Relaxed surfaces of AsMg2N3 (Cmc21)

Miller indices refer to the conventional cell with roughly a = 9.9 Å, b = 5.7 Å, c = 5.0 Å. A slab's termination, or an adsorbate's site, needn't be the most stable one. Unless it was free, the lattice is the bulk crystal's, which may come from another functional.

A (100) slab (6 As, 12 Mg and 18 N atoms), relaxed in r2SCAN:
36
Lattice="5.0365 0 0 0 5.7456 0 0 0 27.5472" pbc="T T F"
Mg 5.025 0.891 7.293
N 2.017 1.067 7.294
N 4.535 4.679 7.294
Mg 2.507 4.855 7.293
As 2.446 1.902 8.775
N 4.297 2.117 8.798
N 1.779 3.628 8.798
As 4.964 3.843 8.775
N 2.018 1.087 10.284
N 4.537 4.659 10.284
Mg 4.965 0.939 10.465
Mg 2.447 4.806 10.465
Mg 2.449 1.936 12.119
Mg 4.967 3.809 12.119
N 4.533 1.791 12.292
N 2.015 3.954 12.292
N 1.782 0.761 13.774
As 4.971 0.957 13.774
As 2.452 4.788 13.774
N 4.3 4.984 13.774
N 4.533 1.791 15.256
N 2.015 3.954 15.256
Mg 2.449 1.936 15.428
Mg 4.967 3.809 15.428
Mg 4.965 0.939 17.082
Mg 2.447 4.806 17.082
N 2.018 1.087 17.263
N 4.537 4.659 17.263
N 4.297 2.117 18.749
N 1.779 3.628 18.749
As 2.446 1.902 18.772
As 4.964 3.843 18.772
Mg 5.025 0.891 20.254
N 2.017 1.067 20.253
N 4.535 4.679 20.253
Mg 2.507 4.855 20.254

A (010) slab (8 As, 16 Mg and 24 N atoms), relaxed in r2SCAN:
48
Lattice="5.0365 0 0 0 9.9284 0 0 0 24.2894" pbc="T T F"
N 4.323 0 7.23
Mg 2.516 3.295 7.499
N 4.525 3.47 7.491
N 4.525 6.458 7.491
Mg 2.516 6.634 7.499
As 2.705 0 7.705
N 1.983 1.49 8.225
N 1.983 8.438 8.225
Mg 4.984 1.655 8.259
As 4.938 4.964 8.275
Mg 4.984 8.273 8.259
N 1.774 4.964 8.502
N 4.289 4.964 10.051
As 2.458 4.964 10.242
N 4.518 1.488 10.338
Mg 2.436 1.666 10.276
Mg 2.436 8.263 10.276
N 4.518 8.441 10.338
N 1.994 3.487 11.072
N 1.994 6.441 11.072
As 4.947 0 11.167
Mg 4.951 3.323 11.19
Mg 4.951 6.605 11.19
N 1.76 0 11.393
N 4.278 0 12.897
As 2.429 0 13.123
Mg 2.432 3.323 13.1
Mg 2.432 6.605 13.1
N 4.512 3.487 13.218
N 4.512 6.441 13.218
N 2 1.488 13.951
Mg 4.954 1.666 14.014
As 4.976 4.964 14.048
Mg 4.954 8.263 14.014
N 2 8.441 13.951
N 1.771 4.964 14.238
N 4.292 4.964 15.787
Mg 2.465 1.655 16.03
As 2.42 4.964 16.015
Mg 2.465 8.273 16.03
N 4.502 1.49 16.064
N 4.502 8.438 16.064
As 0.187 0 16.585
Mg 5.034 3.295 16.79
N 2.007 3.47 16.798
N 2.007 6.458 16.798
Mg 5.034 6.634 16.79
N 1.805 0 17.059

A (001) slab (6 As, 12 Mg and 18 N atoms), relaxed in r2SCAN with the first 12 atoms held:
36
Lattice="5.7355 0 0 -2.8577 4.9729 0 0 0 27.5821" pbc="T T F"
N 1.82 3.145 12.197
N 1.826 0.194 12.43
N -0.742 1.68 12.43
Mg 3.839 0.016 12.865
As 0.959 1.658 12.867
Mg -1.899 3.336 12.865
N 1.058 1.828 14.715
N 3.62 3.293 14.949
N 1.052 4.779 14.949
Mg 4.777 1.637 15.383
As 1.918 3.315 15.386
Mg -0.961 4.957 15.383
N 1.813 3.133 7.321
N 1.813 0.162 7.673
N -0.763 1.652 7.673
Mg 3.795 3.311 7.743
Mg 0.98 4.94 7.743
As 0.982 1.698 7.89
N 1.052 1.818 9.772
N 3.609 3.277 9.942
N 1.043 4.762 9.942
Mg 4.768 1.62 10.281
Mg -0.971 4.941 10.281
As 1.907 3.295 10.354
N 1.817 3.14 17.22
N 1.834 0.191 17.512
N -0.748 1.685 17.512
As 0.973 1.682 17.931
Mg 3.788 3.342 17.861
Mg 1.01 4.949 17.861
N 1.069 1.847 19.763
N 3.625 3.334 19.963
N 1.084 4.804 19.963
Mg 4.755 1.67 20.067
Mg -0.921 4.955 20.067
As 1.939 3.35 20.653

A (110) slab (6 As, 12 Mg and 18 N atoms), relaxed in r2SCAN:
36
Lattice="5.0365 0 0 0 5.7355 0 0 0 27.9216" pbc="T T F"
N 4.301 3.903 7.24
N 2.002 2.059 7.307
Mg 5.03 2.024 7.38
As 2.668 3.61 7.63
N 1.977 4.664 8.844
Mg 2.457 0.905 8.943
Mg 4.97 4.762 8.98
N 4.532 1.038 9.147
As 4.959 1.895 10.626
N 4.519 3.596 10.68
Mg 2.432 3.799 10.682
N 1.772 1.777 10.797
N 4.286 1.024 12.11
As 2.439 0.935 12.295
Mg 4.954 4.75 12.334
N 1.999 4.97 12.31
N 2.005 1.813 13.753
Mg 4.956 1.875 13.951
Mg 2.437 3.82 13.97
N 4.523 3.882 14.169
N 4.518 0.725 15.611
Mg 2.435 0.945 15.587
As 4.958 4.761 15.626
N 1.768 4.672 15.811
N 4.29 3.918 17.125
Mg 4.951 1.896 17.239
N 2.001 2.099 17.242
As 2.441 3.8 17.296
N 2.013 4.658 18.775
Mg 2.452 0.933 18.941
Mg 4.976 4.79 18.979
N 4.496 1.031 19.078
As 0.149 2.085 20.291
Mg 2.512 3.671 20.541
N 4.521 3.636 20.614
N 1.783 1.793 20.682
